Relaxed point defects in SmSrInS3Se (Pnma)

Each is one defect in a periodic cell, named by the atoms that it adds and removes. Nearby atoms may have rearranged, and its site needn't be the most stable one. Unless it was free, the lattice is the bulk crystal's, which may come from another functional.

One interstitial Sr atom (In8S24Se8Sm8Sr9, charge +2), relaxed in r2SCAN+rVV10:
57
Lattice="0 8.413 -6.6759 0 8.413 6.6759 14.5842 0 0" pbc="T T T"
Sm 14.526 8.427 -6.639
S 2.305 8.651 -5.081
Se 6.152 10.509 -4.961
S 9.599 8.589 -4.928
S 6.193 6.302 -4.816
In 1.259 10.541 -3.912
Sr 3.471 6.299 -3.764
Sm 7.314 8.438 -3.369
Sm 7.29 12.604 -3.343
Sr 11.078 10.537 -3.117
In 13.16 6.299 -2.753
Se 8.698 6.305 -1.877
S 8.406 10.516 -1.829
Se 1.071 6.299 -1.746
S 12.236 4.36 -1.575
S 5.063 4.5 -1.632
S 5.063 8.106 -1.632
S 12.239 8.241 -1.578
S 5.088 12.784 -1.634
S 12.25 12.775 -1.572
S 1.168 2.085 -1.484
S 1.167 10.512 -1.484
Se 1.03 14.706 -1.533
In 6.535 6.304 -0.595
In 6.212 14.716 -0.562
Sr 3.85 2.075 -0.22
Sr 3.849 10.53 -0.22
Sm 14.503 4.173 -0.024
Sm 14.503 8.425 -0.024
Sm 14.519 12.58 0.04
Sr 3.406 6.301 0.063
Sr 10.744 14.717 0.226
Sr 10.807 6.304 0.306
In 8.55 2.086 0.597
In 8.548 10.521 0.597
S 13.494 6.299 1.526
S 13.413 14.713 1.528
S 2.309 4.116 1.625
S 2.31 8.483 1.627
S 2.301 12.363 1.593
Se 13.462 2.143 1.681
S 9.554 4.039 1.721
S 9.552 8.567 1.72
Se 6.15 10.513 1.715
Se 13.46 10.452 1.684
S 9.598 12.43 1.748
S 5.991 6.301 1.807
In 1.259 10.473 2.764
Sm 7.285 8.416 3.33
Sm 7.315 12.582 3.311
Sr 3.468 6.297 3.577
Sr 11.077 10.479 3.56
In 13.257 6.298 3.959
S 8.405 10.5 4.847
Se 8.505 6.306 4.883
S 5.082 8.231 5.038
S 12.256 8.239 5.1

One interstitial Sm atom (In8S24Se8Sm9Sr8, charge +3), relaxed in r2SCAN+rVV10:
57
Lattice="0 8.413 -6.6759 0 8.413 6.6759 14.5842 0 0" pbc="T T T"
Sm 0.083 8.387 -6.594
S 9.608 8.774 -5.056
S 2.328 8.579 -5.046
Se 13.432 10.517 -4.918
S 6.209 6.309 -4.82
Se 5.902 10.517 -4.784
In 1.434 10.516 -3.871
Sr 3.523 6.265 -3.52
Sm 7.318 4.225 -3.311
Sm 7.272 8.383 -3.266
Sm 7.27 12.652 -3.266
Sr 11.145 10.517 -2.791
In 13.305 6.232 -2.719
S 8.398 10.518 -1.841
S 5.066 4.36 -1.679
Se 1.101 6.219 -1.659
Se 8.462 6.318 -1.7
S 5.008 8.235 -1.725
S 5.009 12.797 -1.723
S 12.273 8.115 -1.553
S 1.063 2.105 -1.482
S 12.222 4.196 -1.511
S 1.149 10.516 -1.494
S 12.273 12.917 -1.549
In 6.062 6.325 -0.571
In 6.063 14.709 -0.572
Sr 3.764 2.103 -0.287
Sr 3.843 10.515 -0.185
Sm 11.174 2.105 0.012
Sm 0.068 8.374 0.002
Sm 0.072 12.661 0.001
Sm 0.085 4.235 0.085
Sr 10.718 6.338 0.279
Sr 10.719 14.697 0.28
In 8.03 2.102 0.592
In 8.359 10.517 0.585
S 13.399 6.336 1.537
Se 13.567 10.519 1.549
S 13.401 14.701 1.535
S 9.609 3.845 1.617
S 2.33 4.04 1.629
S 2.333 8.578 1.611
S 2.337 12.455 1.609
S 9.501 8.594 1.655
S 9.503 12.439 1.655
Se 6.084 10.516 1.84
S 6.208 6.312 1.856
In 1.33 10.517 2.757
Sr 11.132 10.514 3.086
Sr 3.523 6.353 3.156
Sm 7.317 8.395 3.367
In 13.302 6.387 3.959
S 8.703 10.519 4.913
Se 8.463 6.304 4.976
Se 1.1 6.401 5.016
S 5.063 8.259 4.995
S 12.22 8.424 5.164

One interstitial Sm atom (In8S24Se8Sm9Sr8, charge +2, atomic moments summing to 0.5 μB), relaxed in r2SCAN+rVV10:
57
Lattice="0 8.413 -6.6759 0 8.413 6.6759 14.5842 0 0" pbc="T T T"
Sm 0.065 8.417 -6.586
S 2.341 8.57 -5.037
S 9.587 8.76 -5.048
Se 13.433 10.52 -4.893
S 6.201 6.304 -4.817
Se 5.9 10.517 -4.78
In 1.441 10.517 -3.879
Sr 3.502 6.256 -3.524
Sm 7.318 4.224 -3.302
Sm 7.283 8.382 -3.275
Sm 7.281 12.652 -3.276
Sr 11.151 10.52 -2.805
In 13.301 6.224 -2.728
S 8.4 10.518 -1.836
S 5.063 4.354 -1.672
Se 1.107 6.206 -1.667
Se 8.455 6.319 -1.688
S 5.009 8.235 -1.734
S 5.011 12.797 -1.731
S 12.265 8.128 -1.561
S 12.265 12.906 -1.555
S 1.066 2.105 -1.471
S 12.207 4.192 -1.482
S 1.143 10.517 -1.497
In 6.051 6.328 -0.571
In 6.052 14.706 -0.571
Sr 3.738 2.103 -0.266
Sr 3.826 10.515 -0.194
Sm 11.197 2.105 0.03
Sm 0.059 8.352 -0.018
Sm 0.062 12.681 -0.018
Sm 0.067 4.208 0.087
Sr 10.747 6.335 0.266
Sr 10.747 14.698 0.269
In 8.036 2.103 0.598
In 8.375 10.516 0.592
S 13.415 6.317 1.497
S 13.415 14.714 1.505
S 9.587 3.86 1.627
S 2.343 4.05 1.637
S 2.345 8.564 1.569
Se 13.586 10.517 1.555
S 2.349 12.467 1.567
S 9.508 8.59 1.671
S 9.509 12.44 1.671
Se 6.088 10.517 1.836
S 6.199 6.318 1.86
In 1.357 10.516 2.75
Sr 11.155 10.514 3.123
Sr 3.499 6.361 3.155
Sm 7.317 8.398 3.375
In 13.295 6.397 3.943
S 8.684 10.518 4.916
Se 8.456 6.303 4.987
Se 1.1 6.419 5.01
S 5.061 8.265 5.003
S 12.209 8.425 5.204

One interstitial In atom (In9S24Se8Sm8Sr8, charge +3), relaxed in r2SCAN+rVV10:
57
Lattice="0 8.413 -6.6759 0 8.413 6.6759 14.5842 0 0" pbc="T T T"
Sm 0.048 8.402 -6.552
S 2.359 8.579 -5.065
S 9.75 8.813 -5.131
S 6.2 6.337 -4.867
Se 5.983 10.515 -4.885
Se 13.463 10.521 -4.838
In 1.568 10.517 -3.851
Sr 3.51 6.259 -3.539
Sm 7.249 8.405 -3.293
Sm 7.245 12.625 -3.292
Sr 11.149 10.516 -2.803
In 13.304 6.185 -2.695
S 8.406 10.517 -1.859
Se 8.458 6.328 -1.752
S 5.006 8.252 -1.76
S 5.006 12.781 -1.758
S 5.036 4.378 -1.731
Se 1.092 6.2 -1.629
S 12.256 8.079 -1.571
S 12.262 12.953 -1.569
S 1.03 2.105 -1.466
S 1.124 10.518 -1.502
S 12.182 4.132 -1.378
In 6.064 6.32 -0.618
In 6.064 14.713 -0.617
Sr 3.778 2.103 -0.339
Sr 3.815 10.514 -0.173
Sm 0.03 8.378 0.011
Sm 0.037 12.66 0.014
Sm 0.049 4.223 0.122
In 11.343 2.099 0.234
Sr 10.695 6.337 0.266
Sr 10.698 14.696 0.264
In 8.153 2.102 0.514
In 8.436 10.516 0.579
S 9.754 3.801 1.541
Se 13.484 10.52 1.546
S 2.36 4.043 1.61
S 13.38 6.357 1.562
S 2.284 8.587 1.62
S 2.291 12.445 1.62
S 13.382 14.682 1.562
S 9.549 8.602 1.678
S 9.544 12.434 1.676
S 6.204 6.281 1.809
Se 6.11 10.514 1.752
In 1.247 10.518 2.764
Sr 3.512 6.361 3.135
Sm 7.304 8.401 3.318
Sr 11.108 10.52 3.276
Sm 7.3 12.631 3.316
In 13.31 6.431 3.98
S 8.556 10.518 4.816
Se 8.458 6.289 4.924
S 5.037 8.241 4.943
Se 1.095 6.425 5.049
S 12.182 8.493 5.296

One interstitial In atom (In9S24Se8Sm8Sr8, charge +1), relaxed in r2SCAN+rVV10:
57
Lattice="0 8.413 -6.6759 0 8.413 6.6759 14.5842 0 0" pbc="T T T"
S 2.375 8.541 -5.088
S 9.564 8.622 -4.961
Se 13.566 10.485 -4.897
S 6.17 6.282 -4.838
Se 6.001 10.465 -4.836
In 1.466 10.477 -3.889
Sr 3.503 6.261 -3.542
Sm 7.292 8.351 -3.287
Sm 7.282 12.587 -3.289
Sr 11.124 10.484 -2.969
In 13.38 6.3 -2.729
S 8.43 10.473 -1.816
S 5.004 4.342 -1.732
Se 8.437 6.254 -1.695
S 4.997 8.195 -1.724
S 4.989 12.755 -1.725
Se 8.43 14.68 -1.69
S 12.338 4.332 -1.61
Se 1.177 6.278 -1.609
S 12.297 8.182 -1.559
S 12.302 12.778 -1.553
Se 1.172 14.69 -1.615
S 1.136 2.069 -1.49
S 1.176 10.479 -1.484
In 6.04 6.267 -0.59
In 6.031 14.681 -0.588
Sr 3.834 2.059 -0.276
Sr 3.84 10.473 -0.191
In 11.328 2.077 0.028
Sm 0.083 4.193 0.027
Sm 0.034 8.37 0.026
Sm 0.047 12.593 0.023
Sm 0.075 16.772 0.026
Sr 10.764 6.276 0.228
Sr 10.762 14.68 0.235
In 8.249 2.062 0.615
In 8.513 10.471 0.611
S 13.446 6.255 1.512
S 13.45 14.709 1.512
S 2.384 3.997 1.585
S 2.323 8.551 1.622
Se 13.498 10.486 1.624
S 2.335 12.409 1.618
S 9.557 3.922 1.711
S 9.581 8.541 1.724
Se 6.147 10.467 1.733
S 9.569 12.41 1.721
S 6.175 6.25 1.837
In 1.294 10.484 2.753
Sr 3.503 6.283 3.127
Sm 7.295 8.361 3.342
Sm 7.282 12.58 3.339
Sr 11.102 10.48 3.402
In 13.372 6.249 3.946
S 5.008 8.195 4.938
S 8.417 10.475 4.854
S 12.332 8.216 5.07

One interstitial In atom (In9S24Se8Sm8Sr8, charge +2, atomic moments summing to 0.7 μB), relaxed in r2SCAN+rVV10:
57
Lattice="0 8.413 -6.6759 0 8.413 6.6759 14.5842 0 0" pbc="T T T"
Sm 0.07 8.36 -6.615
S 2.359 8.544 -5.07
S 9.656 8.709 -5.05
S 6.2 6.288 -4.852
Se 13.496 10.483 -4.897
Se 5.987 10.471 -4.834
In 1.485 10.479 -3.875
Sr 3.518 6.246 -3.539
Sm 7.313 8.353 -3.3
Sm 7.307 12.592 -3.299
Sr 11.153 10.481 -2.881
In 13.331 6.216 -2.707
S 5.034 8.208 -1.754
S 8.435 10.475 -1.834
S 5.029 12.739 -1.754
S 5.032 4.342 -1.724
Se 8.459 6.259 -1.721
Se 1.135 6.226 -1.629
S 12.285 8.117 -1.558
S 12.293 12.841 -1.559
Se 1.14 14.741 -1.628
S 1.101 2.068 -1.487
S 12.262 4.219 -1.497
S 1.151 10.479 -1.494
In 6.063 6.28 -0.601
In 6.062 14.666 -0.604
Sr 3.812 2.06 -0.294
Sr 3.84 10.472 -0.2
Sm 0.041 8.354 0.023
Sm 0.05 12.61 0.022
In 11.306 2.072 0.131
Sm 0.075 4.191 0.061
Sr 10.742 6.291 0.252
Sr 10.746 14.664 0.25
In 8.169 2.058 0.56
In 8.477 10.474 0.599
S 13.426 6.282 1.541
S 13.427 14.68 1.54
S 9.652 3.829 1.622
S 2.364 3.998 1.603
S 2.327 8.544 1.611
Se 13.514 10.485 1.599
S 2.337 12.411 1.606
S 9.572 8.553 1.705
Se 6.13 10.469 1.744
S 9.563 12.402 1.7
S 6.203 6.247 1.827
In 1.306 10.481 2.75
Sr 3.521 6.295 3.135
Sm 7.306 8.363 3.329
Sr 11.119 10.482 3.334
Sm 7.297 12.581 3.326
In 13.335 6.333 3.97
S 8.509 10.475 4.84
Se 8.46 6.269 4.956
S 5.037 8.195 4.95
S 12.261 8.328 5.178

S in place of one Sr atom (In8S25Se8Sm8Sr7, charge +2), loosely relaxed in r2SCAN+rVV10:
56
Lattice="0 8.413 -6.6759 0 8.413 6.6759 14.5842 0 0" pbc="T T T"
S 2.314 8.581 -5.162
S 9.557 8.592 -4.976
Se 6.142 10.544 -4.927
S 6.117 6.386 -4.786
In 1.354 10.512 -3.972
Sr 3.581 6.657 -3.364
Sm 7.196 4.306 -3.261
Sm 7.293 8.463 -3.285
Sr 11.11 10.51 -3.256
Sm 7.331 12.61 -3.289
In 13.281 6.205 -2.81
S 8.54 10.527 -1.864
S 4.897 4.492 -1.724
Se 1.105 6.227 -1.723
Se 8.405 6.295 -1.687
S 12.288 8.211 -1.717
S 12.279 12.815 -1.709
S 12.242 4.343 -1.602
S 1.182 2.104 -1.499
S 5.083 8.413 -1.529
S 1.333 10.509 -1.528
S 5.122 12.628 -1.526
In 6.014 6.372 -0.541
In 6.035 14.678 -0.539
Sm 14.549 8.443 -0.296
Sm 14.551 12.582 -0.302
Sr 3.89 2.106 -0.242
Sm 14.55 4.22 0.021
Sm 14.559 16.806 0.008
Sr 10.746 6.33 0.223
Sr 10.756 14.715 0.235
In 8.409 10.526 0.522
In 8.492 2.109 0.573
S 3.711 10.522 0.591
S 13.519 6.449 1.439
S 13.538 14.58 1.439
S 2.31 4.037 1.521
S 2.717 8.901 1.48
S 2.704 12.145 1.471
Se 13.519 2.094 1.646
Se 13.548 10.516 1.554
S 9.584 4.03 1.693
S 9.392 8.614 1.699
Se 5.888 10.533 1.679
S 9.398 12.436 1.7
S 6.124 6.259 1.888
In 1.181 10.523 2.804
Sr 3.597 5.948 3.326
Sm 7.183 8.352 3.413
Sr 11.012 10.517 3.48
In 13.269 6.404 3.865
S 8.318 10.532 4.794
Se 1.1 6.38 4.937
Se 8.422 6.372 4.987
S 4.893 8.133 4.956
S 12.244 8.276 5.072

S in place of one Sr atom (In8S25Se8Sm8Sr7, charge -2), loosely relaxed in r2SCAN+rVV10:
56
Lattice="0 8.413 -6.6759 0 8.413 6.6759 14.5842 0 0" pbc="T T T"
Sm 0.009 8.411 -6.654
S 2.329 8.628 -5.102
S 9.631 8.629 -4.965
S 6.166 6.391 -4.938
In 1.311 10.543 -3.896
Sr 3.523 6.392 -3.538
Sm 7.275 8.459 -3.347
Sr 11.164 10.516 -3.111
In 13.303 6.34 -2.762
S 8.508 10.545 -1.866
S 5.017 4.392 -1.784
Se 8.468 6.296 -1.817
S 5.048 8.284 -1.792
S 5.069 12.825 -1.791
Se 1.095 6.216 -1.713
S 12.249 4.406 -1.607
S 12.417 8.288 -1.556
S 12.288 12.857 -1.638
Se 1.17 14.744 -1.621
S 1.243 10.563 -1.5
S 1.095 2.174 -1.427
In 6.065 6.364 -0.69
In 6.05 14.768 -0.711
Sr 3.82 2.152 -0.227
Sm 0.067 12.595 -0.075
Sm 0.31 8.421 0.026
Sm 14.531 4.241 0.051
Sr 10.771 6.387 0.164
Sr 10.77 14.773 0.157
In 8.621 2.159 0.562
In 8.507 10.571 0.571
S 3.009 8.238 0.725
S 13.422 6.371 1.488
Se 6.097 10.569 1.539
Se 13.424 10.55 1.541
S 13.406 14.727 1.471
S 2.287 4.064 1.585
S 2.257 12.609 1.62
Se 13.481 2.095 1.66
Se 6.223 2.175 1.651
S 9.682 4.063 1.719
S 6.28 6.312 1.743
S 9.618 8.655 1.691
S 9.607 12.499 1.681
S 1.788 8.511 2.404
In 1.111 10.902 2.831
Sr 3.596 6.284 3.055
Sm 7.248 8.524 3.208
Sm 7.243 12.625 3.2
Sm 7.33 4.262 3.357
Sr 11.111 10.567 3.493
In 13.376 6.36 3.922
S 8.439 10.577 4.793
Se 8.469 6.455 4.882
S 5.004 8.325 4.865
S 12.322 8.302 5.049

S in place of one Sr atom (In8S25Se8Sm8Sr7, charge +1, atomic moments summing to 0.7 μB), relaxed in r2SCAN+rVV10:
56
Lattice="0 8.413 -6.6759 0 8.413 6.6759 14.5842 0 0" pbc="T T T"
S 2.342 8.582 -5.153
S 9.586 8.598 -4.938
Se 6.166 10.525 -4.892
S 6.174 6.382 -4.814
In 1.329 10.517 -4.015
Sr 3.623 6.575 -3.399
Sm 7.25 4.229 -3.345
Sm 7.317 8.441 -3.234
Sr 11.117 10.519 -3.235
Sm 7.321 12.608 -3.233
In 13.265 6.213 -2.809
S 4.957 4.442 -1.754
S 8.561 10.524 -1.816
Se 1.102 6.266 -1.744
Se 8.451 6.259 -1.7
S 12.226 8.183 -1.718
S 12.216 12.855 -1.715
S 12.285 4.333 -1.584
S 5.077 8.341 -1.574
S 1.137 10.515 -1.598
S 5.077 12.706 -1.574
S 1.203 2.102 -1.487
In 6.063 6.334 -0.573
In 6.059 14.714 -0.573
Sm 14.495 8.444 -0.292
Sm 14.488 12.584 -0.293
Sr 3.943 2.108 -0.242
Sm 0.007 4.233 0.013
Sm 0.012 16.795 0.011
Sr 10.741 6.3 0.243
Sr 10.741 14.747 0.243
In 8.515 2.112 0.613
S 3.426 10.525 0.612
In 8.532 10.524 0.601
S 13.527 6.432 1.445
S 13.528 14.6 1.445
S 2.34 4.042 1.523
S 2.461 8.889 1.476
Se 13.389 10.514 1.518
S 2.453 12.157 1.476
Se 13.495 2.1 1.591
S 9.589 4.035 1.739
S 9.569 8.593 1.747
Se 6.121 10.525 1.676
S 9.573 12.452 1.747
S 6.175 6.251 1.862
In 0.978 10.521 2.829
Sr 3.622 6.054 3.273
Sm 7.246 8.408 3.33
Sr 11.021 10.52 3.56
In 13.264 6.406 3.867
Se 1.1 6.345 4.932
S 4.951 8.189 4.918
S 8.357 10.524 4.85
Se 8.449 6.38 4.977
S 12.291 8.291 5.087

S in place of one Sr atom (In8S25Se8Sm8Sr7, charge -1, atomic moments summing to 0.6 μB), loosely relaxed in r2SCAN+rVV10:
56
Lattice="0 8.413 -6.6759 0 8.413 6.6759 14.5842 0 0" pbc="T T T"
Sm 14.58 8.428 -6.654
S 2.332 8.624 -5.119
S 6.169 6.41 -4.9
S 9.61 8.628 -4.937
In 1.339 10.54 -3.908
Sr 3.525 6.388 -3.553
Sm 7.279 8.477 -3.322
Sr 11.153 10.539 -3.134
In 13.319 6.34 -2.769
S 5.001 4.403 -1.781
Se 8.462 6.304 -1.798
S 8.523 10.542 -1.85
Se 1.125 6.26 -1.688
S 5.021 8.274 -1.721
S 5.126 12.783 -1.724
S 12.29 4.406 -1.617
S 12.398 8.292 -1.587
S 12.281 12.872 -1.641
S 1.129 2.15 -1.478
S 1.275 10.588 -1.498
In 6.082 6.333 -0.659
In 6.083 14.757 -0.67
Sr 3.869 2.129 -0.248
Sm 0.189 8.494 -0.06
Sm 0.07 12.648 -0.122
Sm 14.556 4.253 0.052
Sr 10.767 6.379 0.176
Sr 10.752 14.773 0.188
S 2.953 8.044 0.541
In 8.594 2.152 0.577
In 8.494 10.56 0.585
S 13.459 6.411 1.475
Se 13.381 10.571 1.507
S 13.421 14.736 1.47
S 2.319 4.052 1.556
Se 6.085 10.564 1.566
S 2.227 12.597 1.622
Se 13.505 2.124 1.668
Se 6.21 2.187 1.688
S 9.684 4.058 1.71
S 9.612 8.646 1.703
S 9.591 12.49 1.695
S 6.261 6.303 1.775
S 1.992 8.522 2.279
In 0.992 10.958 2.825
Sr 3.641 6.163 3.152
Sm 7.248 8.518 3.228
Sm 7.236 12.628 3.216
Sm 7.366 4.261 3.38
Sr 11.074 10.567 3.512
In 13.318 6.389 3.906
S 8.414 10.578 4.812
Se 8.481 6.462 4.898
S 4.997 8.275 4.874
Se 1.143 6.392 4.987
S 12.3 8.32 5.067

S in place of one Sm atom (In8S25Se8Sm7Sr8, charge -1), loosely relaxed in r2SCAN+rVV10:
56
Lattice="0 8.413 -6.6759 0 8.413 6.6759 14.5842 0 0" pbc="T T T"
S 2.459 8.447 -5.079
Se 6.208 10.509 -4.97
S 9.612 8.581 -4.926
S 6.128 6.274 -4.839
In 1.267 10.217 -4.027
Sr 3.424 6.224 -3.514
Sm 7.299 8.374 -3.352
Sm 7.321 12.6 -3.32
Sr 11.169 10.486 -3.114
In 13.198 6.211 -2.642
S 8.485 10.474 -1.828
S 5.002 12.779 -1.782
S 1.466 2.524 -1.724
S 5.027 4.329 -1.683
Se 8.459 6.26 -1.734
S 5.03 8.169 -1.748
S 12.298 12.898 -1.678
Se 1.053 6.379 -1.637
S 1.014 10.519 -1.606
S 12.195 8.199 -1.54
S 12.217 4.318 -1.372
In 6.086 6.264 -0.588
In 5.998 14.702 -0.599
Sr 3.773 10.471 -0.37
S 13.964 0.274 -0.193
Sr 3.784 1.997 -0.15
Sm 0.111 4.162 -0.084
Sm 14.539 8.458 0.004
Sm 0.031 12.759 0
Sr 10.748 6.305 0.306
Sr 10.779 14.689 0.264
In 8.586 2.094 0.592
In 8.541 10.479 0.61
Se 13.396 1.854 1.371
S 2.438 12.488 1.352
S 13.441 6.315 1.534
S 2.344 8.591 1.499
Se 13.537 10.552 1.636
S 2.205 3.915 1.695
Se 6.136 10.461 1.668
S 9.533 12.444 1.716
S 13.236 14.375 1.682
S 9.63 3.992 1.784
S 9.645 8.613 1.81
S 6.153 6.284 1.852
In 1.415 10.606 2.605
Sr 3.377 6.282 3.124
Sm 7.298 8.397 3.343
Sm 7.242 12.569 3.339
Sr 11.176 10.686 3.487
In 13.523 6.361 3.961
S 8.494 10.502 4.83
S 5.002 8.21 4.909
Se 8.419 6.301 4.994
Se 1.149 6.537 5.174
S 12.311 8.379 5.244

S in place of one Sm atom (In8S25Se8Sm7Sr8, charge -3), loosely relaxed in r2SCAN+rVV10:
56
Lattice="0 8.413 -6.6759 0 8.413 6.6759 14.5842 0 0" pbc="T T T"
S 2.405 7.84 -5.823
S 6.089 6.269 -4.861
S 9.599 8.585 -4.927
S 2.949 9.088 -4.208
In 1.051 10.698 -3.893
Sr 3.383 6.274 -3.532
Sm 7.276 8.357 -3.375
Sm 7.207 12.564 -3.356
Sr 11.225 10.573 -3.181
In 13.196 6.308 -2.754
S 8.433 10.485 -1.906
Se 8.448 6.215 -1.771
S 4.869 12.774 -1.806
S 4.974 4.295 -1.703
Se 1.008 6.367 -1.653
S 5.086 8.157 -1.662
S 1.161 2.228 -1.627
S 12.151 4.391 -1.559
S 12.157 8.252 -1.572
S 12.309 12.803 -1.593
Se 8.265 14.612 -1.628
S 1.019 10.639 -1.444
In 6.088 6.194 -0.596
In 5.813 14.733 -0.621
Sr 3.73 10.46 -0.311
Sr 3.634 1.913 -0.169
Sm 14.525 4.106 -0.058
Sm 14.478 8.466 -0.006
Sm 0.038 12.905 0.015
Sr 10.782 14.738 0.149
Sr 10.768 6.312 0.25
In 8.433 10.53 0.527
In 8.585 2.084 0.575
Se 13.481 1.939 1.51
S 2.235 4.1 1.518
S 13.427 6.312 1.476
S 2.265 8.608 1.504
S 2.408 12.445 1.487
Se 6.18 2.045 1.615
S 9.545 8.633 1.615
Se 13.481 10.642 1.594
S 13.295 14.75 1.551
S 9.54 4.044 1.742
Se 6.084 10.416 1.695
S 9.465 12.454 1.665
S 6.13 6.271 1.837
In 1.299 10.587 2.681
Sr 3.332 6.342 3.074
Sm 7.393 8.337 3.336
Sm 7.196 12.552 3.303
Sr 11.128 10.581 3.442
In 13.248 6.464 3.962
S 11.684 8.119 4.745
S 5.018 8.273 4.79
S 8.448 10.506 4.809
Se 1.03 6.473 4.944

S in place of one Sm atom (In8S25Se8Sm7Sr8, charge -2, atomic moments summing to 0.6 μB), loosely relaxed in r2SCAN+rVV10:
56
Lattice="0 8.413 -6.6759 0 8.413 6.6759 14.5842 0 0" pbc="T T T"
S 2.555 7.819 -6.102
Se 6.128 10.47 -5.019
S 6.1 6.28 -4.855
S 9.573 8.589 -4.927
S 2.623 8.825 -4.311
In 0.934 10.752 -3.923
Sr 3.414 6.147 -3.535
Sm 7.274 8.38 -3.359
Sm 7.209 12.589 -3.354
Sr 11.185 10.57 -3.176
In 13.212 6.309 -2.765
S 8.418 10.507 -1.882
S 4.888 12.799 -1.783
S 5.003 4.32 -1.71
Se 1.032 6.309 -1.662
Se 8.428 6.272 -1.72
S 5.003 8.17 -1.733
Se 8.325 14.647 -1.665
S 1.152 2.192 -1.605
S 12.144 4.409 -1.565
S 12.197 8.254 -1.581
S 12.325 12.827 -1.645
S 1.078 10.573 -1.503
In 6.048 6.261 -0.594
In 5.908 14.728 -0.62
Sr 3.769 10.475 -0.289
Sr 3.672 2.077 -0.21
Sm 14.489 4.096 -0.087
Sm 14.526 8.407 -0.022
Sm 14.558 12.792 0.017
Sr 10.814 14.762 0.169
Sr 10.788 6.329 0.272
In 8.543 2.088 0.589
In 8.457 10.536 0.551
Se 13.405 1.933 1.462
S 2.213 4.084 1.547
S 13.474 6.304 1.518
S 2.287 8.601 1.514
S 2.355 12.418 1.475
S 13.373 14.733 1.538
Se 13.475 10.559 1.583
S 9.517 4.049 1.734
S 9.544 8.632 1.656
Se 6.096 10.469 1.711
S 9.508 12.468 1.669
S 6.091 6.3 1.84
In 1.285 10.551 2.699
Sr 3.345 6.351 3.108
Sm 7.351 8.374 3.339
Sm 7.266 12.588 3.312
Sr 11.125 10.581 3.462
In 13.271 6.525 3.997
S 11.778 8.189 4.839
S 8.438 10.516 4.826
S 4.997 8.273 4.858
Se 1.066 6.469 5.059

S in place of one In atom (In7S25Se8Sm8Sr8, charge +3), loosely relaxed in r2SCAN+rVV10:
56
Lattice="0 8.413 -6.6759 0 8.413 6.6759 14.5842 0 0" pbc="T T T"
S 6.133 6.266 -4.854
S 9.667 8.618 -4.893
Se 13.631 10.513 -4.778
S 2.034 8.888 -4.719
S 1.172 10.512 -3.938
Sr 3.547 6.115 -3.484
Sm 7.278 8.399 -3.389
Sm 7.356 4.203 -3.314
Sr 10.971 10.517 -2.958
In 13.307 6.318 -2.737
S 1.198 10.512 -1.935
S 4.937 8.19 -1.834
S 8.291 10.518 -1.814
S 4.937 12.847 -1.832
S 5.033 4.376 -1.681
Se 8.438 6.352 -1.721
S 12.238 4.363 -1.624
Se 1.138 6.244 -1.609
S 12.328 8.24 -1.585
S 12.326 12.791 -1.579
Se 1.141 14.783 -1.605
S 1.195 2.103 -1.522
In 6.069 6.368 -0.605
In 6.072 14.669 -0.605
Sr 3.941 2.105 -0.291
Sr 4.019 10.517 -0.305
Sm 14.457 4.181 -0.163
Sm 14.539 8.295 0.069
Sm 14.538 12.739 0.074
Sr 10.701 6.311 0.245
Sr 10.701 14.726 0.245
In 8.617 2.104 0.599
In 8.491 10.519 0.606
S 2.343 8.62 1.448
S 2.345 12.413 1.448
S 13.466 6.225 1.505
S 13.464 14.81 1.506
Se 13.523 10.516 1.566
Se 6.189 2.105 1.66
S 9.597 8.6 1.711
S 9.594 12.439 1.711
S 9.667 4.003 1.782
S 6.134 6.354 1.822
Se 6.14 10.516 1.785
S 2.036 3.726 1.961
In 1.333 10.517 2.668
Sr 3.55 6.51 3.193
Sm 7.277 4.223 3.288
Sm 7.359 8.418 3.362
Sr 11.099 10.519 3.431
In 13.309 6.296 3.939
S 8.514 10.518 4.847
Se 8.44 6.271 4.954
S 5.036 8.249 4.994
S 12.239 8.253 5.043
Sm 14.454 8.439 6.505

S in place of one In atom (In7S25Se8Sm8Sr8, charge +1), relaxed in r2SCAN+rVV10:
56
Lattice="0 8.413 -6.6759 0 8.413 6.6759 14.5842 0 0" pbc="T T T"
S 2.283 8.854 -5.159
Se 6.164 10.515 -4.997
S 9.665 8.617 -4.913
Se 13.815 10.519 -4.856
S 6.116 6.33 -4.85
S 1.481 10.514 -4.246
Sr 3.475 6.326 -3.498
Sm 7.321 8.422 -3.352
Sm 7.274 4.216 -3.347
Sr 11.145 10.518 -3.05
In 13.287 6.375 -2.736
S 5.006 8.289 -1.769
S 8.458 10.518 -1.831
S 5.006 12.742 -1.767
S 4.97 4.478 -1.743
Se 8.435 6.312 -1.714
S 12.223 4.398 -1.627
Se 1.109 6.316 -1.618
Se 1.115 14.722 -1.61
S 1.159 2.104 -1.498
S 12.245 8.238 -1.537
S 12.247 12.797 -1.538
S 1.058 10.519 -1.341
In 6.063 6.392 -0.602
In 6.063 14.641 -0.604
Sr 3.979 2.103 -0.451
Sm 14.474 4.229 -0.157
Sr 3.739 10.515 -0.205
Sm 0.007 8.484 0.032
Sm 0.006 12.554 0.033
Sr 10.746 6.332 0.257
Sr 10.746 14.704 0.252
In 8.58 2.102 0.611
In 8.502 10.517 0.602
S 2.286 3.765 1.524
S 13.466 6.241 1.519
S 13.462 14.796 1.52
S 2.312 8.547 1.662
S 9.554 8.591 1.743
Se 6.119 10.517 1.719
Se 13.432 10.519 1.73
S 9.555 12.443 1.74
S 2.313 12.482 1.661
S 9.661 4.002 1.76
S 6.113 6.288 1.827
In 1.274 10.515 2.729
Sr 3.474 6.289 3.179
Sm 7.319 4.199 3.324
Sm 7.271 8.403 3.329
Sr 11.037 10.518 3.532
In 13.297 6.244 3.94
S 4.968 8.141 4.931
S 8.377 10.516 4.859
Se 8.435 6.309 4.961
S 12.225 8.221 5.041
Sm 14.468 8.397 6.519
